Relaxed structures from a DFT study of IrCl adsorbed on Ir(111) precovered with 5.8 I per nm²

They can include metastable forms and reference structures, such as a clean host or a free molecule. Learned potentials proposed many of the starting structures, and made any amorphous part.

A slab (ClI6Ir97), relaxed in rev-vdW-DF2 with the first 64 atoms held:
104
Lattice="10.9144 0 0 -5.4572 9.4522 0 0 0 27.5" pbc="T T F"
Ir 1.364 0.788 6
Ir 4.093 0.788 6
Ir 6.822 0.788 6
Ir 9.55 0.788 6
Ir 0 3.151 6
Ir 2.729 3.151 6
Ir 5.457 3.151 6
Ir 8.186 3.151 6
Ir -1.364 5.514 6
Ir 1.364 5.514 6
Ir 4.093 5.514 6
Ir 6.822 5.514 6
Ir -2.729 7.877 6
Ir 0 7.877 6
Ir 2.729 7.877 6
Ir 5.457 7.877 6
Ir 0 0 8.228
Ir 2.729 0 8.228
Ir 5.457 0 8.228
Ir 8.186 0 8.228
Ir -1.364 2.363 8.228
Ir 1.364 2.363 8.228
Ir 4.093 2.363 8.228
Ir 6.822 2.363 8.228
Ir -2.729 4.726 8.228
Ir 0 4.726 8.228
Ir 2.729 4.726 8.228
Ir 5.457 4.726 8.228
Ir -4.093 7.089 8.228
Ir -1.364 7.089 8.228
Ir 1.364 7.089 8.228
Ir 4.093 7.089 8.228
Ir 0 1.575 10.456
Ir 2.729 1.575 10.456
Ir 5.457 1.575 10.456
Ir 8.186 1.575 10.456
Ir -1.364 3.938 10.456
Ir 1.364 3.938 10.456
Ir 4.093 3.938 10.456
Ir 6.822 3.938 10.456
Ir -2.729 6.301 10.456
Ir 0 6.301 10.456
Ir 2.729 6.301 10.456
Ir 5.457 6.301 10.456
Ir -4.093 8.665 10.456
Ir -1.364 8.665 10.456
Ir 1.364 8.665 10.456
Ir 4.093 8.665 10.456
Ir 1.364 0.788 12.684
Ir 4.093 0.788 12.684
Ir 6.822 0.788 12.684
Ir 9.55 0.788 12.684
Ir 0 3.151 12.684
Ir 2.729 3.151 12.684
Ir 5.457 3.151 12.684
Ir 8.186 3.151 12.684
Ir -1.364 5.514 12.684
Ir 1.364 5.514 12.684
Ir 4.093 5.514 12.684
Ir 6.822 5.514 12.684
Ir -2.729 7.877 12.684
Ir 0 7.877 12.684
Ir 2.729 7.877 12.684
Ir 5.457 7.877 12.684
Ir 5.46 0.002 14.884
Ir -1.35 2.349 14.903
Ir 1.373 2.369 14.902
Ir 4.102 2.36 14.922
Ir 6.824 2.361 14.911
Ir -0.014 4.722 14.913
Ir 2.743 4.725 14.898
Ir 5.461 4.723 14.875
Ir 8.178 4.727 14.92
Ir -4.097 7.096 14.936
Ir -1.368 7.077 14.94
Ir 1.369 7.091 14.901
Ir 4.081 7.081 14.923
Ir -2.719 9.442 14.896
Ir 2.732 9.448 14.941
Ir 5.45 9.442 14.907
Ir 0.006 1.578 17.066
Ir 2.766 1.608 17.08
Ir 5.462 1.579 17.097
Ir 8.203 1.572 17.092
Ir -1.362 3.928 17.098
Ir 1.372 3.914 17.082
Ir 4.069 3.909 17.147
Ir 6.834 3.931 17.087
Ir -0.022 6.296 17.09
Ir 2.741 6.302 17.076
Ir 5.463 6.364 17.104
Ir -4.082 8.646 17.086
Ir -1.351 8.654 17.086
Ir 1.371 8.665 17.092
Ir -2.715 6.314 17.177
Ir 4.091 8.643 17.19
Ir 5.49 4.787 19.018
I 1.531 0.807 19.315
I 1.312 5.432 19.327
I 5.475 0.027 19.357
I 8.891 2.683 19.451
I -3.14 6.263 19.837
I 3.969 8.335 19.846
Cl 4.854 4.163 21.108

A slab (ClI6Ir97), relaxed in rev-vdW-DF2 with the first 64 atoms held:
104
Lattice="10.9144 0 0 -5.4572 9.4522 0 0 0 27.5" pbc="T T F"
Ir 1.364 0.788 6
Ir 4.093 0.788 6
Ir 6.822 0.788 6
Ir 9.55 0.788 6
Ir 0 3.151 6
Ir 2.729 3.151 6
Ir 5.457 3.151 6
Ir 8.186 3.151 6
Ir -1.364 5.514 6
Ir 1.364 5.514 6
Ir 4.093 5.514 6
Ir 6.822 5.514 6
Ir -2.729 7.877 6
Ir 0 7.877 6
Ir 2.729 7.877 6
Ir 5.457 7.877 6
Ir 0 0 8.228
Ir 2.729 0 8.228
Ir 5.457 0 8.228
Ir 8.186 0 8.228
Ir -1.364 2.363 8.228
Ir 1.364 2.363 8.228
Ir 4.093 2.363 8.228
Ir 6.822 2.363 8.228
Ir -2.729 4.726 8.228
Ir 0 4.726 8.228
Ir 2.729 4.726 8.228
Ir 5.457 4.726 8.228
Ir -4.093 7.089 8.228
Ir -1.364 7.089 8.228
Ir 1.364 7.089 8.228
Ir 4.093 7.089 8.228
Ir 0 1.575 10.456
Ir 2.729 1.575 10.456
Ir 5.457 1.575 10.456
Ir 8.186 1.575 10.456
Ir -1.364 3.938 10.456
Ir 1.364 3.938 10.456
Ir 4.093 3.938 10.456
Ir 6.822 3.938 10.456
Ir -2.729 6.301 10.456
Ir 0 6.301 10.456
Ir 2.729 6.301 10.456
Ir 5.457 6.301 10.456
Ir -4.093 8.665 10.456
Ir -1.364 8.665 10.456
Ir 1.364 8.665 10.456
Ir 4.093 8.665 10.456
Ir 1.364 0.788 12.684
Ir 4.093 0.788 12.684
Ir 6.822 0.788 12.684
Ir 9.55 0.788 12.684
Ir 0 3.151 12.684
Ir 2.729 3.151 12.684
Ir 5.457 3.151 12.684
Ir 8.186 3.151 12.684
Ir -1.364 5.514 12.684
Ir 1.364 5.514 12.684
Ir 4.093 5.514 12.684
Ir 6.822 5.514 12.684
Ir -2.729 7.877 12.684
Ir 0 7.877 12.684
Ir 2.729 7.877 12.684
Ir 5.457 7.877 12.684
Ir 5.467 0.001 14.907
Ir 8.18 0.013 14.912
Ir -1.354 2.356 14.913
Ir 1.373 2.375 14.917
Ir 4.093 2.353 14.943
Ir 6.824 2.358 14.928
Ir -0.01 4.721 14.913
Ir 2.736 4.718 14.901
Ir 5.469 4.716 14.885
Ir 8.185 4.725 14.926
Ir -4.087 7.091 14.938
Ir -1.361 7.085 14.903
Ir 1.372 7.091 14.883
Ir 4.092 7.079 14.913
Ir -5.452 9.447 14.886
Ir -2.718 9.446 14.896
Ir 8.21 1.534 17.115
Ir 0.001 1.566 17.069
Ir 2.76 1.574 17.09
Ir -1.349 3.927 17.105
Ir 1.369 3.933 17.102
Ir 4.095 3.922 17.095
Ir 6.81 3.949 17.077
Ir -0.038 6.321 17.053
Ir 2.761 6.315 17.074
Ir 5.451 6.324 17.104
Ir -4.095 8.633 17.08
Ir -1.335 8.64 17.081
Ir 1.394 8.649 17.137
Ir 4.083 8.651 17.064
Ir 5.461 1.563 17.156
Ir -2.73 6.303 17.182
I 1.366 0.749 19.319
Ir 0.084 7.851 19.276
I 5.336 4.799 19.391
I 1.563 5.546 19.371
I 8.843 2.774 19.464
I 5.364 0.983 19.74
I -2.344 6.629 19.811
Cl 0.542 7.782 21.61

A slab (ClI6Ir97), relaxed in rev-vdW-DF2 with the first 64 atoms held:
104
Lattice="10.9144 0 0 -5.4572 9.4522 0 0 0 27.5" pbc="T T F"
Ir 1.364 0.788 6
Ir 4.093 0.788 6
Ir 6.822 0.788 6
Ir 9.55 0.788 6
Ir 0 3.151 6
Ir 2.729 3.151 6
Ir 5.457 3.151 6
Ir 8.186 3.151 6
Ir -1.364 5.514 6
Ir 1.364 5.514 6
Ir 4.093 5.514 6
Ir 6.822 5.514 6
Ir -2.729 7.877 6
Ir 0 7.877 6
Ir 2.729 7.877 6
Ir 5.457 7.877 6
Ir 0 0 8.228
Ir 2.729 0 8.228
Ir 5.457 0 8.228
Ir 8.186 0 8.228
Ir -1.364 2.363 8.228
Ir 1.364 2.363 8.228
Ir 4.093 2.363 8.228
Ir 6.822 2.363 8.228
Ir -2.729 4.726 8.228
Ir 0 4.726 8.228
Ir 2.729 4.726 8.228
Ir 5.457 4.726 8.228
Ir -4.093 7.089 8.228
Ir -1.364 7.089 8.228
Ir 1.364 7.089 8.228
Ir 4.093 7.089 8.228
Ir 0 1.575 10.456
Ir 2.729 1.575 10.456
Ir 5.457 1.575 10.456
Ir 8.186 1.575 10.456
Ir -1.364 3.938 10.456
Ir 1.364 3.938 10.456
Ir 4.093 3.938 10.456
Ir 6.822 3.938 10.456
Ir -2.729 6.301 10.456
Ir 0 6.301 10.456
Ir 2.729 6.301 10.456
Ir 5.457 6.301 10.456
Ir -4.093 8.665 10.456
Ir -1.364 8.665 10.456
Ir 1.364 8.665 10.456
Ir 4.093 8.665 10.456
Ir 1.364 0.788 12.684
Ir 4.093 0.788 12.684
Ir 6.822 0.788 12.684
Ir 9.55 0.788 12.684
Ir 0 3.151 12.684
Ir 2.729 3.151 12.684
Ir 5.457 3.151 12.684
Ir 8.186 3.151 12.684
Ir -1.364 5.514 12.684
Ir 1.364 5.514 12.684
Ir 4.093 5.514 12.684
Ir 6.822 5.514 12.684
Ir -2.729 7.877 12.684
Ir 0 7.877 12.684
Ir 2.729 7.877 12.684
Ir 5.457 7.877 12.684
Ir 0.005 0 14.913
Ir 2.734 0.002 14.948
Ir 5.453 0.007 14.908
Ir -1.359 2.363 14.916
Ir 1.354 2.351 14.899
Ir 4.099 2.368 14.887
Ir 6.843 2.359 14.908
Ir 2.741 4.721 14.889
Ir 5.473 4.727 14.893
Ir 8.189 4.716 14.933
Ir -1.364 7.083 14.889
Ir 1.378 7.072 14.911
Ir 4.104 7.103 14.907
Ir 6.816 7.092 14.935
Ir 2.717 9.442 14.896
Ir 0.012 4.724 14.95
Ir 4.112 3.94 17.022
Ir 0.015 1.581 17.101
Ir 2.753 1.567 17.093
Ir 5.473 1.561 17.091
Ir 8.196 1.553 17.072
Ir 1.383 3.935 17.092
Ir 6.854 3.932 17.114
Ir -2.737 6.29 17.073
Ir 0.007 6.266 17.096
Ir 2.733 6.301 17.094
Ir 5.485 6.314 17.114
Ir -4.07 8.652 17.147
Ir -1.386 8.671 17.095
Ir 1.363 8.655 17.064
Ir 4.088 8.662 17.071
Ir -1.352 3.956 17.164
I -0.15 7.803 19.361
I 8.753 0.234 19.492
I 2.292 2.754 19.513
I 5.989 2.782 19.46
I 4.078 6.053 19.45
Cl -4.205 8.889 19.585
Ir 0.074 1.491 19.752
I -1.18 3.796 19.866

A slab (ClI6Ir97), relaxed in rev-vdW-DF2 with the first 64 atoms held:
104
Lattice="10.9144 0 0 -5.4572 9.4522 0 0 0 27.5" pbc="T T F"
Ir 1.364 0.788 6
Ir 4.093 0.788 6
Ir 6.822 0.788 6
Ir 9.55 0.788 6
Ir 0 3.151 6
Ir 2.729 3.151 6
Ir 5.457 3.151 6
Ir 8.186 3.151 6
Ir -1.364 5.514 6
Ir 1.364 5.514 6
Ir 4.093 5.514 6
Ir 6.822 5.514 6
Ir -2.729 7.877 6
Ir 0 7.877 6
Ir 2.729 7.877 6
Ir 5.457 7.877 6
Ir 0 0 8.228
Ir 2.729 0 8.228
Ir 5.457 0 8.228
Ir 8.186 0 8.228
Ir -1.364 2.363 8.228
Ir 1.364 2.363 8.228
Ir 4.093 2.363 8.228
Ir 6.822 2.363 8.228
Ir -2.729 4.726 8.228
Ir 0 4.726 8.228
Ir 2.729 4.726 8.228
Ir 5.457 4.726 8.228
Ir -4.093 7.089 8.228
Ir -1.364 7.089 8.228
Ir 1.364 7.089 8.228
Ir 4.093 7.089 8.228
Ir 0 1.575 10.456
Ir 2.729 1.575 10.456
Ir 5.457 1.575 10.456
Ir 8.186 1.575 10.456
Ir -1.364 3.938 10.456
Ir 1.364 3.938 10.456
Ir 4.093 3.938 10.456
Ir 6.822 3.938 10.456
Ir -2.729 6.301 10.456
Ir 0 6.301 10.456
Ir 2.729 6.301 10.456
Ir 5.457 6.301 10.456
Ir -4.093 8.665 10.456
Ir -1.364 8.665 10.456
Ir 1.364 8.665 10.456
Ir 4.093 8.665 10.456
Ir 1.364 0.788 12.684
Ir 4.093 0.788 12.684
Ir 6.822 0.788 12.684
Ir 9.55 0.788 12.684
Ir 0 3.151 12.684
Ir 2.729 3.151 12.684
Ir 5.457 3.151 12.684
Ir 8.186 3.151 12.684
Ir -1.364 5.514 12.684
Ir 1.364 5.514 12.684
Ir 4.093 5.514 12.684
Ir 6.822 5.514 12.684
Ir -2.729 7.877 12.684
Ir 0 7.877 12.684
Ir 2.729 7.877 12.684
Ir 5.457 7.877 12.684
Ir 0.006 0.006 14.921
Ir 5.473 -0.001 14.877
Ir 8.189 0.002 14.882
Ir -1.361 2.358 14.909
Ir 1.375 2.354 14.904
Ir 4.097 2.374 14.913
Ir 6.81 2.354 14.946
Ir -2.714 4.719 14.905
Ir -0.004 4.735 14.914
Ir 2.715 4.72 14.908
Ir 5.467 4.725 14.901
Ir -4.094 7.09 14.945
Ir -1.373 7.08 14.914
Ir 1.367 7.082 14.929
Ir 4.101 7.096 14.898
Ir -2.726 9.445 14.877
Ir -1.332 8.611 17.032
Ir 0.037 1.544 17.093
Ir 2.736 1.574 17.066
Ir 5.451 1.557 17.125
Ir 8.185 1.574 17.097
Ir -1.367 3.941 17.066
Ir 1.38 3.937 17.091
Ir 4.101 3.922 17.092
Ir 6.821 3.918 17.094
Ir 2.705 6.305 17.075
Ir 5.455 6.329 17.081
Ir 1.37 8.663 17.067
Ir 4.129 8.673 17.092
Ir -2.727 6.3 17.219
Ir 0.02 6.299 17.19
Ir -4.084 8.658 17.202
Ir -2.598 8.207 19.181
I 4.004 5.581 19.341
I 8.258 0.067 19.364
I 0.352 2.932 19.408
I 3.962 1.283 19.484
I 7.675 4.79 19.466
I -0.17 6.789 19.83
Cl -3.405 8.22 21.355

A slab (ClI6Ir97), relaxed in rev-vdW-DF2 with the first 64 atoms held:
104
Lattice="10.9144 0 0 -5.4572 9.4522 0 0 0 27.5" pbc="T T F"
Ir 1.364 0.788 6
Ir 4.093 0.788 6
Ir 6.822 0.788 6
Ir 9.55 0.788 6
Ir 0 3.151 6
Ir 2.729 3.151 6
Ir 5.457 3.151 6
Ir 8.186 3.151 6
Ir -1.364 5.514 6
Ir 1.364 5.514 6
Ir 4.093 5.514 6
Ir 6.822 5.514 6
Ir -2.729 7.877 6
Ir 0 7.877 6
Ir 2.729 7.877 6
Ir 5.457 7.877 6
Ir 0 0 8.228
Ir 2.729 0 8.228
Ir 5.457 0 8.228
Ir 8.186 0 8.228
Ir -1.364 2.363 8.228
Ir 1.364 2.363 8.228
Ir 4.093 2.363 8.228
Ir 6.822 2.363 8.228
Ir -2.729 4.726 8.228
Ir 0 4.726 8.228
Ir 2.729 4.726 8.228
Ir 5.457 4.726 8.228
Ir -4.093 7.089 8.228
Ir -1.364 7.089 8.228
Ir 1.364 7.089 8.228
Ir 4.093 7.089 8.228
Ir 0 1.575 10.456
Ir 2.729 1.575 10.456
Ir 5.457 1.575 10.456
Ir 8.186 1.575 10.456
Ir -1.364 3.938 10.456
Ir 1.364 3.938 10.456
Ir 4.093 3.938 10.456
Ir 6.822 3.938 10.456
Ir -2.729 6.301 10.456
Ir 0 6.301 10.456
Ir 2.729 6.301 10.456
Ir 5.457 6.301 10.456
Ir -4.093 8.665 10.456
Ir -1.364 8.665 10.456
Ir 1.364 8.665 10.456
Ir 4.093 8.665 10.456
Ir 1.364 0.788 12.684
Ir 4.093 0.788 12.684
Ir 6.822 0.788 12.684
Ir 9.55 0.788 12.684
Ir 0 3.151 12.684
Ir 2.729 3.151 12.684
Ir 5.457 3.151 12.684
Ir 8.186 3.151 12.684
Ir -1.364 5.514 12.684
Ir 1.364 5.514 12.684
Ir 4.093 5.514 12.684
Ir 6.822 5.514 12.684
Ir -2.729 7.877 12.684
Ir 0 7.877 12.684
Ir 2.729 7.877 12.684
Ir 5.457 7.877 12.684
Ir -1.357 2.361 14.912
Ir 1.369 2.362 14.886
Ir 4.096 2.353 14.896
Ir 6.83 2.354 14.9
Ir 0.014 4.721 14.9
Ir 2.742 4.723 14.946
Ir 5.456 4.738 14.912
Ir 8.182 4.712 14.908
Ir -4.076 7.083 14.907
Ir -1.352 7.099 14.916
Ir 1.361 7.068 14.913
Ir 4.082 7.084 14.917
Ir 0.014 9.447 14.906
Ir 2.749 9.44 14.91
Ir -5.451 9.451 14.904
Ir -2.722 9.45 14.93
Ir 5.479 1.54 17.083
Ir -0.014 1.577 17.093
Ir 2.748 1.568 17.082
Ir -1.384 3.893 17.081
Ir 1.38 3.931 17.082
Ir 4.112 3.938 17.099
Ir 6.829 3.945 17.099
Ir -2.735 6.304 17.076
Ir 0.026 6.315 17.083
Ir 5.464 6.294 17.08
Ir -4.053 8.668 17.081
Ir 1.369 8.65 17.104
Ir 4.073 8.688 17.094
Ir 8.191 1.59 17.16
Ir 2.713 6.301 17.18
Ir -1.356 8.671 17.171
Ir 7.016 0.657 19.137
I 1.33 2.349 19.347
I -1.457 5.431 19.318
I 5.542 7.939 19.31
I 5.521 3.741 19.46
I 2.436 6.242 19.834
I -0.878 9.122 19.789
Cl 8.037 0.749 21.16
